Relaxed structures: amorphous SiO2/HfO2 with an oxide layer of 75% Mo and 25% Sm

Each slab has the added oxide between SiO2 below and HfO2 above. Learned potentials melted, quenched and relaxed it. DFT then relaxed only its middle, for up to 12 steps.

A slab (Hf24Mo6O117Si24Sm2), relaxed in r2SCAN:
173
Lattice="10.5 0 0 0 10.5 0 0 0 31" pbc="T T F"
O 10.183 8.895 5.445
O 0.717 1.18 5.669
O 9.416 6.224 5.717
O 10.373 3.712 5.794
O 7.665 4.291 6.066
Si 0.645 10.102 6.14
O 4.187 0.811 6.163
O 5.076 3.48 6.208
Si 9.2 7.764 6.211
O 2.51 2.918 6.345
O 7.568 8.087 6.265
O 2.205 9.547 6.296
Si 9.216 4.729 6.37
Si 0.905 2.618 6.471
O 4.89 8.663 6.618
Si 3.995 2.358 6.737
Si 6.223 4.49 6.814
O 5.842 6.102 6.776
Si 3.746 9.859 6.837
Si 6.169 7.696 7.074
O 10.27 10.38 7.474
O 9.73 7.758 7.746
O 9.373 4.705 8
O 0.59 2.769 8.091
O 6.368 3.982 8.342
O 4.166 2.169 8.357
Si 9.988 9.17 8.488
O 3.679 10.112 8.457
O 6.127 0.39 8.639
O 6.428 7.874 8.697
Si 10.389 3.931 9.013
Si 4.596 0.791 9.12
O 0.977 9.071 9.108
O 8.571 9.499 9.165
O 1.109 4.942 9.388
O 8.198 1.687 9.513
Si 7.517 0.206 9.565
Si 6.267 4.307 9.886
O 5.647 5.755 10.043
Si 6.232 7.244 10.185
O 3.071 6.327 10.304
O 10.013 3.275 10.439
O 7.763 4.224 10.444
O 4.171 1.088 10.645
Si 2.165 5.002 10.591
Si 8.487 2.807 10.653
Si 1.218 9.175 10.743
O 5.5 3.232 10.78
O 2.821 9.047 10.829
O 2.945 3.605 10.857
O 5.071 8.019 10.998
O 7.504 7.169 11.181
Si 3.523 7.648 11.166
O 7.201 10.461 11.151
Si 4.128 2.581 11.311
O 0.666 7.832 11.526
O 0.589 10.449 11.49
O 1.326 5.314 11.985
O 8.16 2.24 12.116
Si 7.645 0.734 12.525
Si 1.353 6.877 12.647
Si 7.628 6.696 12.748
O 2.978 7.228 12.666
O 0.569 2.301 12.901
O 4.183 2.359 12.896
O 8.386 5.327 13.013
O 8.989 0.134 13.237
Mo 0.337 0.648 13.374
O 6.061 6.668 13.399
O 6.346 0.84 13.455
O 8.396 7.903 13.525
Sm 10.31 4.519 13.655
O 1.868 10.023 13.765
O 0.554 6.619 13.971
Si 5.034 1.602 14.077
O 3.748 5.51 14.743
Mo 4.768 6.878 14.718
O 4.055 0.53 14.779
O 3.887 8.47 14.763
Si 2.974 9.852 14.988
O 0.224 0.977 15.079
O 5.475 2.669 15.169
Mo 8.522 8.204 15.367
O 0.995 4.449 15.614
O 7.162 9.148 15.689
O 9.958 9.042 15.878
O 8.376 6.629 16.233
O 5.656 6.786 16.203
O 2.33 9.767 16.445
Mo 2.201 4.924 16.791
O 7.526 3.212 16.885
O 3.439 3.659 16.869
O 2.648 6.679 16.887
Hf 5.455 3.07 17.108
Sm 0.409 0.134 17.31
O 10.332 2.559 17.44
O 8.546 0.607 17.45
Mo 8.683 2.269 17.885
Hf 7.08 6.436 17.907
O 5.618 4.851 18.077
O 5.47 1.608 18.338
O 4.32 9.063 18.316
O 1.425 4.795 18.352
Hf 2.693 8.075 18.45
O 7.646 8.26 18.44
O 0.819 8.845 18.611
O 8.294 5.096 18.822
Hf 4.921 10.498 19.547
O 0.091 0.734 19.685
O 8.555 2.415 19.706
O 3.391 6.396 19.651
O 3.155 0.825 19.792
O 6.397 6.666 19.829
Hf 5.178 5.06 20.11
O 6.926 0.059 20.155
Hf 7.338 8.535 20.348
O 3.635 3.712 20.38
O 10.313 4.664 20.357
Hf 1.873 4.848 20.435
O 2.342 8.61 20.52
Hf 0.494 9.492 20.541
Mo 8.548 4.693 20.623
O 6.623 3.783 20.669
O 9.254 8.654 20.815
O 5.154 8.812 20.953
Hf 7.086 1.819 21.345
Hf 3.141 1.944 21.366
Hf 10.278 1.974 21.361
O 1.459 3.139 21.436
Hf 3.69 7.52 21.523
O 5.106 1.243 21.639
O 8.366 6.053 21.665
O 1.423 0.604 21.875
O 8.73 0.761 21.927
O 8.722 3.325 21.905
O 4.909 5.932 21.886
O 1.912 6.123 21.852
O 3.38 2.006 23.527
O 6.88 2.004 23.527
O 10.386 2.008 23.529
O 3.379 7.256 23.525
O 6.883 7.253 23.523
O 10.39 7.258 23.526
O 3.377 4.729 23.724
O 6.879 4.726 23.72
O 10.38 4.729 23.72
O 3.381 9.979 23.727
O 6.88 9.976 23.721
O 10.382 9.979 23.726
Hf 1.631 0.594 24.013
Hf 5.13 0.592 24.012
Hf 8.63 0.591 24.012
Hf 1.629 5.846 24.009
Hf 5.128 5.841 24.006
Hf 8.629 5.841 24.008
Hf 3.376 3.256 25.112
Hf 6.877 3.255 25.112
Hf 10.38 3.258 25.113
Hf 3.381 8.505 25.112
Hf 6.88 8.502 25.11
Hf 10.383 8.507 25.114
O 1.63 1.964 25.485
O 5.128 1.959 25.485
O 8.626 1.959 25.483
O 1.626 4.406 25.539
O 5.128 4.401 25.533
O 8.628 4.402 25.535
O 1.63 7.212 25.486
O 5.131 7.207 25.479
O 8.631 7.209 25.479
O 5.132 9.649 25.537
O 1.632 9.655 25.542
O 8.628 9.651 25.538

A slab (Hf24Mo6O117Si24Sm2), relaxed in r2SCAN:
173
Lattice="10.5 0 0 0 10.5 0 0 0 30" pbc="T T F"
O 1.71 0.561 5.004
O 2.025 3.406 5.131
O 8.828 3.955 5.442
O 2.77 6.049 5.394
O 9.518 6.581 5.384
O 4.935 7.755 5.507
O 2.35 8.626 5.512
O 10.242 9.147 5.478
Si 1.447 2 5.725
O 10.325 1.927 5.848
Si 1.227 9.735 5.847
O 7.623 1.511 5.952
Si 3.375 7.465 5.962
Si 2.111 4.739 6.108
O 7.717 8.217 6.058
Si 8.882 2.516 6.22
Si 9.522 5.212 6.226
Si 9.323 7.994 6.166
Si 6.15 8.318 6.478
O 0.576 4.932 6.606
O 5.924 9.937 6.571
Si 6.875 0.625 7.119
O 2.175 1.933 7.182
O 3.033 4.495 7.403
O 1.116 10.161 7.437
O 8.635 5.38 7.594
O 3.365 7.484 7.588
O 9.944 7.774 7.672
O 8.842 2.826 7.817
O 5.944 7.46 7.858
O 8.086 10.448 7.964
O 5.98 1.523 8.111
Si 1.67 0.915 8.334
Si 8.258 4.146 8.569
Si 4.543 7.228 8.677
O 6.67 3.954 8.792
Si 3.369 4.405 8.96
O 2.932 0.312 9.144
Si 5.803 2.682 9.222
O 4.27 3.101 9.238
O 4.264 5.719 9.257
Si 10.088 7.943 9.301
O 0.787 1.796 9.376
Si 8.273 10.298 9.573
O 9.581 9.401 9.745
O 2.011 4.18 9.844
O 8.937 4.332 10
O 1.062 7.862 10.029
O 9.143 6.903 10.114
O 4.533 8.022 10.08
O 6.921 9.634 10.207
O 8.573 1.153 10.401
Si 1.451 2.792 10.515
O 6.333 2.331 10.701
Si 3.095 0.499 10.751
Si 8.78 5.613 10.986
O 4.619 0.184 11.094
O 2.714 2.009 11.132
O 1.969 10.028 11.405
Si 7.592 1.765 11.55
Si 1.558 8.476 11.47
Si 6.003 9.991 11.513
O 7.283 5.687 11.608
O 0.436 3.006 11.722
Si 4.441 7.628 11.672
O 2.874 7.732 12.049
O 9.725 5.235 12.229
O 4.826 6.167 12.249
O 5.553 8.647 12.321
O 6.938 0.509 12.396
O 8.427 2.818 12.437
O 0.37 8.32 12.596
Si 9.824 3.655 12.671
O 5.854 3.597 12.949
Mo 6.209 5.218 13.101
O 3.442 1.216 13.475
O 2.564 4.977 13.787
O 10.162 3.663 14.224
O 7.505 5.466 14.35
Mo 10.378 8.22 14.4
O 8.853 8.979 14.642
O 5.096 5.376 14.832
O 10.29 6.527 14.912
Mo 4.029 1.253 15.044
O 4.542 9.684 15.023
O 5.798 1.247 15.091
Mo 3.271 5.021 15.296
O 1.074 8.961 15.412
O 3.641 3.078 15.658
Hf 6.41 9.755 15.843
Hf 10.119 4.682 15.894
O 2.992 6.655 15.896
O 6.553 7.742 16.055
O 2.758 0.647 16.302
O 6.954 3.338 16.253
Hf 6.746 5.836 16.303
O 1.533 4.554 16.39
O 7.805 0.638 16.6
Sm 3.214 8.839 16.619
O 9.624 2.809 16.743
O 8.662 5.55 17.026
Mo 7.926 2.332 17.252
Sm 1.926 2.522 17.423
O 5.145 5.292 17.456
O 5.378 9.835 17.485
O 7.918 3.549 18.722
O 6.852 1.435 18.834
O 3.117 3.909 18.815
O 2.891 9.214 18.787
O 0.565 1.646 18.949
O 0.166 4.208 18.94
O 0.234 6.673 18.943
O 6.937 6.208 18.982
O 3.597 6.613 18.982
O 3.44 1.331 19.061
Hf 5.187 0.302 19.252
Hf 8.992 5.456 19.297
Mo 5.279 5.622 19.307
Hf 1.815 5.379 19.425
O 10.389 9.491 19.468
Hf 1.565 10.488 19.657
O 5.418 4.031 20.149
O 5.098 9.316 20.45
Hf 7.303 2.634 20.537
Hf 0.048 2.827 20.57
Hf 3.481 2.774 20.559
Hf 0.14 7.928 20.589
Hf 3.55 8.117 20.568
O 8.862 4.089 20.834
O 1.808 4.022 20.935
O 5.068 6.557 20.912
O 9.017 6.742 20.888
O 8.887 1.527 20.985
O 5.337 1.622 20.963
O 1.863 6.683 20.99
O 1.859 1.489 21.09
O 1.886 9.204 21.144
O 0.092 2.645 22.689
O 3.598 2.641 22.694
O 7.098 2.648 22.7
O 0.097 7.891 22.685
O 3.607 7.89 22.69
O 7.113 7.896 22.694
O 0.1 0.117 22.879
O 3.605 0.114 22.882
O 7.103 0.118 22.889
O 0.102 5.363 22.886
O 3.603 5.362 22.89
O 7.102 5.369 22.897
Hf 1.851 1.23 23.168
Hf 5.353 1.233 23.18
Hf 8.851 1.237 23.174
Hf 1.852 6.476 23.172
Hf 5.353 6.481 23.179
Hf 8.855 6.484 23.176
Hf 0.098 3.893 24.278
Hf 3.599 3.892 24.282
Hf 7.1 3.898 24.286
Hf 0.103 9.145 24.268
Hf 3.604 9.144 24.272
Hf 7.108 9.146 24.278
O 1.843 2.596 24.643
O 1.853 7.848 24.638
O 5.358 7.849 24.649
O 5.346 2.599 24.656
O 8.851 2.603 24.652
O 1.85 5.039 24.706
O 5.347 5.042 24.71
O 8.852 5.047 24.707
O 8.863 7.852 24.651
O 1.854 10.29 24.693
O 5.353 10.29 24.702
O 8.856 10.296 24.7

A slab (Hf24Mo6O117Si24Sm2), relaxed in r2SCAN:
173
Lattice="10.5 0 0 0 10.5 0 0 0 31" pbc="T T F"
O 8.546 9.016 5.421
O 9.991 1.163 5.618
O 8.214 6.169 5.651
O 1.482 3.083 6.046
O 9.409 3.753 6.064
O 6.736 4.058 6.247
Si 7.879 7.685 6.184
Si 9.007 10.452 6.173
O 2.165 5.665 6.33
O 6.249 7.796 6.34
O 7.59 0.715 6.389
Si 10.462 2.546 6.407
Si 8.198 4.75 6.494
O 3.49 7.952 6.633
O 4.088 3.887 6.667
Si 2.477 4.132 6.814
O 5.176 10.099 6.856
Si 4.969 8.501 7.078
Si 2.273 7.023 7.228
Si 5.566 3.624 7.295
O 0.841 7.789 7.277
Si 6.334 0.602 7.408
O 9.816 9.944 7.497
O 5.664 2.043 7.608
O 8.616 7.689 7.622
O 10.492 2.224 7.99
Si 10.016 8.405 7.998
O 8.33 4.993 8.11
O 2.137 4.033 8.399
O 5.89 4.426 8.694
O 4.992 8.235 8.666
O 6.987 0.029 8.773
O 2.608 6.528 8.753
Si 7.31 4.896 9.374
Si 0.073 1.589 9.458
Si 2.387 5.16 9.547
O 0.882 0.204 9.593
O 10.353 8.294 9.552
O 4.374 0.027 9.744
O 9.028 1.424 9.889
Si 4.104 8.93 9.919
Si 7.651 0.655 10.1
O 2.453 8.785 10.168
Si 0.894 9.275 10.346
O 8.072 3.901 10.415
O 6.947 6.175 10.39
O 6.446 1.646 10.535
O 0.834 2.553 10.475
O 3.692 4.895 10.479
O 1.102 5.141 10.538
O 3.899 2.32 10.739
Si 4.938 1.11 10.807
O 7.946 10.013 11.193
O 4.723 8.497 11.352
Si 0.941 3.804 11.471
Si 3.776 3.692 11.567
O 0.079 9.324 11.767
Si 7.275 6.545 11.942
Si 8.486 3.734 11.982
O 8.391 7.684 12.096
Si 8.991 9.216 12.213
O 5.109 0.441 12.27
O 2.327 3.673 12.329
O 10.08 3.836 12.304
O 5.126 3.793 12.469
O 8.047 5.234 12.604
O 7.851 2.548 12.794
Mo 4.179 9.298 13.061
O 6.15 6.736 13.165
O 2.711 10.098 13.182
O 3.689 7.545 13.629
O 8.68 9.823 13.638
Sm 6.999 0.728 13.756
Si 5.389 3.893 14.086
Si 4.84 6.604 14.222
O 4.324 5.087 14.421
O 10.291 6.074 14.426
O 5.293 9.626 14.375
O 5.15 2.393 14.679
O 6.761 4.418 14.745
Hf 8.334 5.672 14.751
O 1.214 3.719 15.205
O 5.195 7.105 15.75
Mo 0.736 5.222 15.779
O 7.731 7.175 15.895
O 2.232 6.137 16.007
O 6.955 1.097 16.066
O 9.184 4.731 16.222
Mo 5.088 2.042 16.62
O 4.031 0.769 16.838
O 4.226 3.528 16.974
O 9.072 10.288 17.096
Mo 6.398 7.19 17.179
Mo 8.044 0.998 17.618
O 8.931 2.498 17.678
O 0.646 5.097 17.744
O 6.518 8.817 17.851
Sm 3.154 5.355 17.963
O 7.314 5.744 17.979
O 6.201 2.077 18.109
O 1.178 2.293 18.245
Hf 9.116 4.615 18.274
O 5.07 6.554 18.362
O 7.639 0.461 19.493
O 9.534 6.278 19.46
O 10.173 0.592 19.606
O 2.229 6.886 19.587
O 2.383 4.133 19.735
O 2.336 0.556 19.754
Mo 0.975 1.782 19.834
O 10.277 3.727 19.842
O 5.058 3.874 19.801
O 7.684 3.903 19.765
O 5.088 0.453 19.935
Hf 6.276 5.544 20.035
Hf 6.273 9.282 20.027
O 7.135 7.428 20.096
Hf 6.095 2.177 20.22
Hf 0.864 5.488 20.191
O 4.584 8.785 20.904
O 4.612 5.871 21.185
Hf 3.508 0.326 21.308
Hf 8.959 0.251 21.327
Hf 3.57 3.919 21.33
Hf 8.818 7.175 21.282
Hf 3.186 7.42 21.305
O 9.729 8.921 21.291
Hf 8.93 3.714 21.451
O 10.011 1.999 21.619
O 2.137 2.2 21.641
O 4.651 2.172 21.641
O 7.445 2.121 21.749
O 7.228 9.508 21.736
O 7.383 5.499 21.776
O 10.009 5.548 21.772
O 2.251 9.171 21.844
O 2.121 5.593 21.851
O 3.284 0.373 23.445
O 3.283 3.877 23.446
O 3.285 7.376 23.445
O 8.536 0.376 23.453
O 8.533 3.879 23.453
O 8.536 7.375 23.452
O 0.757 0.381 23.644
O 6.009 0.383 23.644
O 0.755 3.88 23.641
O 6.008 3.882 23.645
O 0.758 7.38 23.643
O 6.009 7.382 23.646
Hf 1.871 2.131 23.929
Hf 7.123 2.131 23.936
Hf 1.872 5.63 23.929
Hf 7.123 5.631 23.938
Hf 1.873 9.13 23.93
Hf 7.124 9.131 23.937
Hf 4.535 0.379 25.03
Hf 9.788 0.38 25.036
Hf 4.536 3.88 25.03
Hf 9.788 3.88 25.035
Hf 4.536 7.38 25.031
Hf 9.788 7.379 25.035
O 3.241 2.128 25.4
O 8.492 2.132 25.409
O 3.243 5.632 25.401
O 8.493 5.632 25.412
O 3.243 9.128 25.402
O 8.494 9.127 25.41
O 0.434 2.131 25.457
O 5.682 2.131 25.458
O 0.436 5.629 25.456
O 5.683 5.63 25.458
O 0.435 9.131 25.456
O 5.683 9.133 25.457

A slab (Hf24Mo6O117Si24Sm2), relaxed in r2SCAN:
173
Lattice="10.5 0 0 0 10.5 0 0 0 31" pbc="T T F"
O 1.194 2.421 5.431
O 9.444 0.815 5.791
O 1.853 4.984 5.814
O 3.773 2.955 5.856
O 1.628 7.661 5.909
Si 2.246 3.444 6.149
O 3.962 6.274 6.135
O 5.391 8.342 6.065
O 7.312 9.922 6.09
O 5.031 0.62 6.205
O 1.341 10.381 6.21
Si 0.433 1.247 6.253
O 9.752 8.802 6.379
Si 2.404 6.354 6.504
O 6.418 5.698 6.636
Si 0.856 8.887 6.647
Si 8.786 10.09 6.642
Si 5.823 9.786 6.679
Si 4.861 2.137 6.763
O 6.269 3.005 6.775
Si 5.295 6.881 6.779
Si 6.443 4.4 7.628
O 2.088 3.343 7.748
O 0.125 1.775 7.756
O 2.34 6.485 8.133
O 1.108 8.76 8.245
O 4.353 1.982 8.315
O 5.719 9.681 8.307
O 8.699 10.322 8.258
O 5.27 7.155 8.381
O 5.158 4.375 8.624
Si 0.986 2.712 8.736
O 7.704 4.504 8.659
Si 1.553 7.498 9.146
Si 5.941 8.342 9.236
Si 4.421 3.175 9.404
O 0.121 3.906 9.384
O 7.548 8.201 9.466
Si 8.398 9.607 9.703
O 1.589 1.689 9.825
O 0.369 6.606 9.766
O 3.075 3.89 9.958
Si 7.692 4.595 10.304
O 2.47 8.058 10.349
Si 0.086 5.157 10.416
O 5.024 8.649 10.52
O 9.735 9.399 10.621
O 5.125 2.576 10.736
O 7.361 10.421 10.672
O 7.628 3.099 10.95
O 9.045 5.263 10.892
O 6.36 5.403 10.861
Si 3.549 8.96 11.14
O 3.084 0.017 11.174
Si 1.979 1.21 11.314
Si 2.662 4.076 11.505
O 1.217 4.841 11.568
Si 6.329 2.669 11.832
O 0.646 0.669 12.04
O 2.495 2.561 12.114
Si 10.124 9.903 12.149
O 3.824 5.018 12.154
Si 5.457 5.255 12.237
Si 7.222 10.411 12.307
O 6.537 1.323 12.658
O 3.78 8.436 12.656
O 6.006 3.873 12.891
O 8.738 10.378 12.866
O 5.693 6.616 13.049
O 6.368 9.191 12.956
O 0.3 8.837 13.128
Si 5.217 8.136 13.36
O 4.227 0.594 13.988
O 1.804 7.105 14.95
O 8.963 7.734 14.867
O 4.834 8.097 14.959
Hf 0.367 8.674 15.125
O 2.41 2.272 15.237
O 9.89 5.102 15.208
O 2.194 9.733 15.312
Mo 3.26 0.717 15.36
Sm 1.536 4.338 15.717
Mo 3.376 7.309 15.831
Mo 8.977 6.358 16.018
O 3.601 5.595 16.132
O 7.246 5.856 16.205
O 10.238 10.266 16.234
O 6.817 9.946 16.276
O 10.436 2.527 16.431
O 4.332 0.751 16.808
O 10.463 7.472 16.779
O 5.793 3.384 16.963
O 3.199 8.092 17.324
Mo 10.478 1.12 17.418
O 1.229 4.653 17.766
O 1.692 0.975 17.915
O 9.078 5.804 17.887
Mo 7.278 9.863 17.879
O 8.532 0.731 18.019
Hf 6.843 4.734 17.95
O 8.373 8.494 18.02
Hf 4.933 2.167 18.161
O 8.328 3.398 18.239
O 5.771 8.438 18.423
O 3.324 3.197 18.488
O 4.983 5.653 18.648
Hf 10.094 7.444 18.946
Hf 10.127 4.152 19.005
O 6.164 0.471 19.11
O 1.647 6.867 19.063
O 10.318 1.974 19.169
Hf 2.87 5.121 19.252
O 0.551 9.339 19.327
O 6.168 3.198 19.525
O 7.152 6.286 19.619
Mo 5.607 7.265 19.718
Hf 1.948 1.919 19.925
Hf 8.016 2.111 19.951
Hf 2.307 8.477 20.049
O 3.651 9.877 20.006
O 10.207 5.804 20.087
O 1.391 3.773 20.16
O 3.859 7.09 20.255
O 3.994 1.739 20.577
O 8.901 3.656 20.729
O 9.196 8.088 20.725
O 8.658 0.442 20.772
Hf 5.203 0.003 21.001
O 3.63 4.595 20.982
O 6.022 8.464 21.131
Hf 10.164 9.835 21.203
Hf 5.123 3.439 21.305
O 1.141 0.966 21.451
Sm 8.575 5.882 21.499
O 6.379 1.563 21.637
O 1.335 8.475 21.723
O 6.485 4.836 21.778
O 5.052 3.1 23.335
O 10.302 3.101 23.333
O 5.051 6.603 23.334
O 10.301 6.603 23.332
O 5.051 10.1 23.332
O 10.301 10.103 23.332
O 2.33 3.094 23.53
O 7.579 3.095 23.53
O 2.329 6.592 23.529
O 7.58 6.593 23.531
O 2.329 10.094 23.529
O 7.579 10.094 23.529
Hf 1.216 1.344 23.818
Hf 6.466 1.343 23.817
Hf 1.217 4.844 23.817
Hf 6.467 4.845 23.819
Hf 1.217 8.344 23.816
Hf 6.467 8.344 23.818
Hf 3.802 3.093 24.919
Hf 9.053 3.094 24.919
Hf 3.802 6.593 24.919
Hf 9.053 6.594 24.917
Hf 3.803 10.092 24.917
Hf 9.052 10.094 24.918
O 2.657 1.343 25.343
O 5.098 1.345 25.29
O 7.907 1.344 25.342
O 10.348 1.349 25.291
O 2.656 4.843 25.344
O 5.097 4.848 25.29
O 7.907 4.844 25.346
O 10.348 4.849 25.288
O 2.657 8.342 25.342
O 5.098 8.348 25.291
O 7.908 8.344 25.343
O 10.348 8.349 25.288

A slab (Hf24Mo6O117Si24Sm2), relaxed in r2SCAN:
173
Lattice="10.5 0 0 0 10.5 0 0 0 31" pbc="T T F"
O 4.05 3.231 5.495
O 6.595 4.036 5.568
O 1.349 4.02 5.747
O 7.47 6.649 5.758
O 6.12 1.372 5.904
O 5.039 7.69 5.913
O 3.249 5.728 5.978
Si 5.555 2.891 6.08
O 6.96 9.418 6.115
Si 2.902 4.169 6.228
O 9.084 4.483 6.166
Si 7.578 5.099 6.332
Si 6.583 7.89 6.394
O 8.576 0.774 6.586
Si 0.034 3.964 6.732
Si 3.808 7.034 6.742
Si 7.029 0.372 6.841
O 2.605 8.134 6.852
O 0.008 2.388 7.12
O 0.534 10.145 7.084
Si 9.966 0.881 7.396
O 5.448 2.96 7.686
Si 1.488 8.949 7.737
O 2.979 3.756 7.819
O 0.316 5.029 7.923
O 6.995 5.216 7.867
O 6.71 7.757 8.019
O 4.504 6.445 8.116
O 0.514 7.755 8.293
O 6.599 0.377 8.465
Si 4.164 3.02 8.643
Si 6.077 6.374 8.586
O 2.411 9.719 8.823
O 9.461 0.794 8.926
Si 0.559 6.25 8.934
O 3.743 1.508 9.051
O 1.989 6.148 9.673
Si 2.611 0.528 9.751
O 9.785 5.892 9.884
Si 6.798 0.505 10.042
O 1.255 1.387 10.003
O 5.001 3.624 9.979
O 6.056 6.436 10.179
Si 10.145 1.469 10.292
O 7.281 2.035 10.314
O 9.886 3.096 10.529
O 7.765 9.786 10.499
O 7.651 4.468 10.606
Si 6.452 3.365 10.772
Si 9.251 4.615 10.772
O 5.452 0.539 10.932
Si 2.373 6.182 11.244
O 3.059 10.443 11.202
O 9.75 0.456 11.536
O 3.813 6.812 11.503
Si 5.43 6.842 11.61
O 2.413 4.583 11.657
Si 8.723 9.677 11.819
O 1.219 6.968 12.029
O 5.889 8.325 12.008
Si 4.292 0.57 12.05
O 9.426 8.21 12.093
O 9.661 5.286 12.216
O 6.075 3.33 12.355
O 3.643 1.982 12.604
O 5.974 5.867 12.748
Si 10.216 6.851 12.683
Mo 2.405 3.321 12.996
O 7.671 9.954 13.049
O 0.75 2.86 13.198
Si 6.193 9.288 13.278
O 4.947 10.345 13.327
Si 6.335 4.479 13.508
O 7.788 4.389 14.12
O 10.27 6.559 14.238
O 2.742 4.169 14.396
Sm 9.846 4.357 14.649
O 6.13 8.437 14.633
O 5.329 4.376 14.785
O 2.269 10.258 15.594
O 8.816 2.169 15.731
O 7.203 10.257 16.047
O 0.92 3.044 16.128
O 6.045 6.442 16.333
O 8.539 7.656 16.298
Mo 6.851 8.03 16.331
O 6.081 2.517 16.472
Mo 7.526 1.403 16.591
Mo 5.718 4.448 16.665
O 10.263 10.173 16.933
O 9.636 4.771 17.049
Mo 1.527 10.292 17.116
O 4.235 4.478 17.416
Mo 0.478 3.8 17.624
O 2.061 1.271 18.005
O 6.913 4.708 17.951
O 1.691 5.018 18.047
O 6.61 8.556 17.987
O 1.747 8.695 18.004
Sm 9.817 8.243 18.209
O 7.849 1.356 18.317
O 0.291 2.945 19.253
O 8.735 9.569 19.679
O 8.426 6.809 19.765
O 0.577 6.97 19.764
O 5.735 3.282 19.855
O 5.891 6.77 19.908
O 0.677 10.224 19.86
O 2.838 3.347 20.022
O 8.274 3.369 20.032
O 3.142 6.854 19.954
O 3.211 10.278 19.985
O 6.103 10.359 20.025
Hf 1.884 1.452 20.115
Hf 1.947 5.237 20.116
Hf 6.963 1.71 20.231
Hf 6.995 5.038 20.15
Hf 7.001 8.498 20.191
Hf 1.93 8.59 20.26
O 0.338 4.946 21.318
Hf 4.371 3.309 21.422
Hf 9.681 3.257 21.4
Hf 9.682 6.79 21.387
Hf 9.744 10.197 21.356
O 0.348 1.601 21.489
Hf 4.525 6.793 21.46
Hf 4.566 10.329 21.473
O 5.571 1.63 21.746
O 5.598 5.005 21.664
O 0.389 8.519 21.702
O 5.61 8.54 21.701
O 8.324 1.408 21.754
O 8.321 5.134 21.849
O 3.067 1.527 21.857
O 3.074 5.104 21.87
O 3.114 8.542 21.913
O 8.305 8.481 21.88
O 4.217 3.285 23.543
O 9.467 3.287 23.538
O 4.215 6.783 23.536
O 9.464 6.785 23.531
O 4.22 10.289 23.542
O 9.468 10.29 23.535
O 1.687 3.286 23.737
O 6.936 3.284 23.735
O 1.683 6.786 23.726
O 6.935 6.785 23.725
O 1.69 10.288 23.736
O 6.937 10.284 23.733
Hf 2.804 1.538 24.027
Hf 8.053 1.535 24.02
Hf 2.801 5.038 24.02
Hf 8.051 5.035 24.014
Hf 2.801 8.535 24.018
Hf 8.051 8.535 24.012
Hf 0.212 3.286 25.126
Hf 5.465 3.284 25.128
Hf 0.212 6.785 25.118
Hf 5.464 6.783 25.12
Hf 0.214 10.285 25.123
Hf 5.465 10.283 25.127
O 4.167 1.538 25.506
O 6.609 1.532 25.546
O 9.415 1.538 25.497
O 1.356 5.038 25.544
O 4.165 5.038 25.498
O 6.609 5.036 25.542
O 9.414 5.041 25.493
O 1.358 8.533 25.543
O 4.167 8.534 25.493
O 6.61 8.531 25.543
O 9.416 8.537 25.488
O 1.358 1.536 25.55
